Relaxed crystal structures

Fe3Ga2Ge (P6/mmm), relaxed in r2SCAN:
{"group": "P6/mmm", "cell": {"a": 4.913, "c": 4.214}, "sites": [["Ge", "1a", 0, 0, 0], ["Fe", "3f", 0.5, 0, 0], ["Ga", "2d", "1/3", "2/3", 0.5]]}

Fe6Ir7Ga (R-3), relaxed in r2SCAN:
{"group": "R-3", "cell": {"a": 11.211, "c": 5.19}, "sites": [["Ga", "3a", 0, 0, 0], ["Ir", "3b", 0, 0, 0.5], ["Fe", "18f", 0.2402, 0.1918, 0.3376], ["Ir", "18f", 0.2367, 0.1895, 0.8345]]}
